Relaxed structures: Pm-3n Nb3Ge(111) on P-3m1 HfSe2(0001)

1 cell of Nb3Ge(111) on 4 of HfSe2(0001), with [01-1] along [11-20]; the film is strained by +3.4% and +3.4% in the plane and −2.8% along its normal. The learned potential PET-MAD placed the film on the substrate, for up to three pairs of terminations. DFT then relaxed up to 6 Å on each side of the interface, with the rest of the substrate held and the rest of the film rigid, and the same atoms of each slab alone.

The interface (8 Ge, 16 Hf, 24 Nb and 32 Se atoms), relaxed in r2SCAN+rVV10:
80
Lattice="7.5095 0 0 -3.7548 6.5034 0 0 0 48" pbc="T T F"
Se 1.875 1.083 7.08
Se 5.63 1.083 7.08
Se -0.002 4.334 7.08
Se 3.752 4.334 7.08
Hf 1.873 3.245 8.634
Hf 5.628 3.245 8.634
Hf -0.004 6.497 8.634
Hf 3.751 6.497 8.634
Se -0.002 2.17 10.185
Se 3.753 2.17 10.185
Se -1.879 5.422 10.185
Se 1.876 5.422 10.185
Se 1.877 1.084 13.292
Se 5.632 1.084 13.292
Se 0 4.336 13.292
Se 3.755 4.336 13.292
Hf 0 0 14.847
Hf 3.755 0 14.847
Hf -1.877 3.252 14.847
Hf 1.877 3.252 14.847
Se 0 2.168 16.402
Se 3.755 2.168 16.402
Se -1.877 5.419 16.402
Se 1.877 5.419 16.402
Se 1.877 1.084 19.482
Se 5.632 1.084 19.482
Se 0 4.336 19.482
Se 3.755 4.336 19.482
Hf 0 0 21.037
Hf 3.755 0 21.037
Hf -1.877 3.252 21.037
Hf 1.877 3.252 21.037
Se 0 2.168 22.592
Se 3.755 2.168 22.592
Se -1.877 5.419 22.592
Se 1.877 5.419 22.592
Se 1.883 1.086 25.541
Se 5.669 1.066 25.637
Se 3.724 4.324 25.638
Se 0.009 4.378 25.639
Hf -1.875 3.255 27.061
Hf 3.712 0.118 27.162
Hf 1.808 3.153 27.157
Hf -3.628 6.494 27.158
Se 1.885 5.421 28.655
Se -0.098 2.104 28.826
Se 3.75 2.295 28.824
Se -1.763 5.37 28.823
Nb 4.413 0.319 30.511
Nb 1.283 3.661 30.513
Nb 3.708 5.782 30.515
Ge 1.886 1.087 31.478
Nb 6.532 1.55 31.768
Nb 3.715 3.333 31.773
Nb -0.841 4.879 31.772
Ge 1.884 5.423 32.623
Nb 3.863 1.115 33.276
Nb 0.871 2.785 33.275
Nb -2.836 5.861 33.276
Ge -1.869 3.256 34.017
Nb 6.593 0.593 34.685
Nb 2.851 3.763 34.689
Nb -0.04 5.414 34.686
Ge 1.888 1.091 35.426
Nb 4.705 1.587 36.14
Nb 0.046 3.279 36.141
Nb 4.661 4.901 36.137
Ge 1.889 5.424 36.869
Nb -0.056 1.081 37.614
Nb 2.851 2.779 37.612
Nb -0.888 5.915 37.615
Ge -1.866 3.259 38.214
Nb 4.756 0.632 39.066
Nb 0.852 3.807 39.064
Nb 3.803 5.342 39.067
Ge 1.888 1.095 39.559
Nb -0.819 1.744 40.337
Nb 3.809 3.104 40.333
Nb -1.09 4.935 40.333
Ge 1.881 5.432 40.956

The strained slab of Pm-3n Nb3Ge(111) alone (8 Ge and 24 Nb atoms), relaxed in r2SCAN+rVV10:
32
Lattice="7.5095 0 0 -3.7548 6.5034 0 0 0 24" pbc="T T F"
Nb 4.571 0.202 6.806
Nb 1.318 3.848 6.805
Nb 3.54 5.716 6.81
Ge 1.891 1.087 7.433
Nb 6.425 1.509 8.099
Nb 3.734 3.443 8.097
Nb -0.751 4.81 8.094
Ge 1.886 5.42 8.975
Nb 3.826 1.102 9.46
Nb 0.904 2.754 9.456
Nb -2.82 5.902 9.457
Ge -1.867 3.255 10.27
Nb 6.618 0.595 10.946
Nb 2.848 3.738 10.945
Nb -0.056 5.426 10.945
Ge 1.887 1.084 11.664
Nb 4.705 1.58 12.379
Nb 0.046 3.272 12.379
Nb 4.66 4.894 12.376
Ge 1.888 5.417 13.107
Nb -0.057 1.074 13.852
Nb 2.85 2.772 13.851
Nb -0.889 5.908 13.854
Ge -1.867 3.252 14.452
Nb 4.755 0.625 15.304
Nb 0.851 3.799 15.303
Nb 3.802 5.335 15.306
Ge 1.887 1.088 15.798
Nb -0.819 1.737 16.575
Nb 3.808 3.097 16.571
Nb -1.09 4.928 16.571
Ge 1.88 5.425 17.194

The interface (8 Ge, 16 Hf, 24 Nb and 32 Se atoms), relaxed in r2SCAN+rVV10:
80
Lattice="7.5095 0 0 -3.7548 6.5034 0 0 0 48" pbc="T T F"
Se 1.875 1.083 7.165
Se 5.63 1.083 7.165
Se -0.002 4.334 7.165
Se 3.752 4.334 7.165
Hf 1.873 3.245 8.72
Hf 5.628 3.245 8.72
Hf -0.004 6.497 8.72
Hf 3.751 6.497 8.72
Se -0.002 2.17 10.27
Se 3.753 2.17 10.27
Se -1.879 5.422 10.27
Se 1.876 5.422 10.27
Se 1.877 1.084 13.377
Se 5.632 1.084 13.377
Se 0 4.336 13.377
Se 3.755 4.336 13.377
Hf 0 0 14.932
Hf 3.755 0 14.932
Hf -1.877 3.252 14.932
Hf 1.877 3.252 14.932
Se 0 2.168 16.487
Se 3.755 2.168 16.487
Se -1.877 5.419 16.487
Se 1.877 5.419 16.487
Se 1.877 1.084 19.567
Se 5.632 1.084 19.567
Se 0 4.336 19.567
Se 3.755 4.336 19.567
Hf 0 0 21.122
Hf 3.755 0 21.122
Hf -1.877 3.252 21.122
Hf 1.877 3.252 21.122
Se 0 2.168 22.677
Se 3.755 2.168 22.677
Se -1.877 5.419 22.677
Se 1.877 5.419 22.677
Se 3.756 4.342 25.639
Se 5.573 1.05 25.809
Se 1.942 1.055 25.812
Se -0.001 4.414 25.808
Hf 1.914 3.271 27.204
Hf 5.609 3.278 27.206
Hf 3.753 6.473 27.208
Hf 3.759 0.005 27.593
Se 3.739 2.365 28.86
Se -2.029 5.311 28.86
Se 2.056 5.343 28.862
Se 0.002 2.173 29.018
Ge 3.757 0.009 30.586
Nb 6.811 0.415 30.953
Nb 1.882 2.454 30.954
Nb -1.17 3.665 30.954
Ge 3.758 4.346 31.927
Nb 1.795 0.137 32.375
Nb 4.849 1.641 32.377
Nb 0.871 4.75 32.377
Ge 0.001 2.177 33.156
Nb 2.788 2.645 33.804
Nb -1.799 4.353 33.806
Nb 2.768 6.033 33.807
Ge 3.755 0.008 34.548
Nb 0.957 0.506 35.235
Nb 5.584 2.181 35.235
Nb 0.965 3.839 35.237
Ge 3.754 4.341 35.968
Nb 5.677 0.009 36.679
Nb 2.783 1.667 36.678
Nb -0.959 4.839 36.68
Ge -0.001 2.172 37.38
Nb 4.741 2.694 38.178
Nb 1.832 4.31 38.176
Nb -2.821 6.02 38.174
Ge 3.755 0.007 38.656
Nb 6.437 0.581 39.611
Nb 1.906 2.039 39.615
Nb -0.843 3.902 39.618
Ge 3.756 4.348 40.183
Nb 4.384 1.606 40.828
Nb 1.062 5.162 40.829
Nb -1.703 6.262 40.827

The strained slab of Pm-3n Nb3Ge(111) alone (8 Ge and 24 Nb atoms), relaxed in r2SCAN+rVV10:
32
Lattice="7.5095 0 0 -3.7548 6.5034 0 0 0 24" pbc="T T F"
Ge 3.756 0.005 6.896
Nb 6.826 0.565 7.46
Nb 1.763 2.379 7.463
Nb -1.035 3.592 7.46
Ge 3.763 4.343 8.156
Nb 1.834 0.133 8.739
Nb 4.838 1.613 8.737
Nb 0.857 4.786 8.744
Ge 0.007 2.178 9.599
Nb 2.808 2.652 10.155
Nb -1.806 4.364 10.162
Nb 2.776 6.016 10.155
Ge 3.761 0.011 10.94
Nb 0.964 0.498 11.626
Nb 5.576 2.187 11.621
Nb 0.979 3.85 11.623
Ge 3.759 4.345 12.336
Nb 5.681 0.013 13.048
Nb 2.788 1.671 13.046
Nb -0.954 4.843 13.048
Ge 0.004 2.175 13.748
Nb 4.745 2.698 14.546
Nb 1.837 4.314 14.544
Nb -2.816 6.023 14.542
Ge 3.76 0.011 15.024
Nb 6.441 0.585 15.98
Nb 1.91 2.042 15.983
Nb -0.839 3.905 15.986
Ge 3.76 4.352 16.551
Nb 4.388 1.61 17.196
Nb 1.066 5.165 17.197
Nb -1.698 6.266 17.195
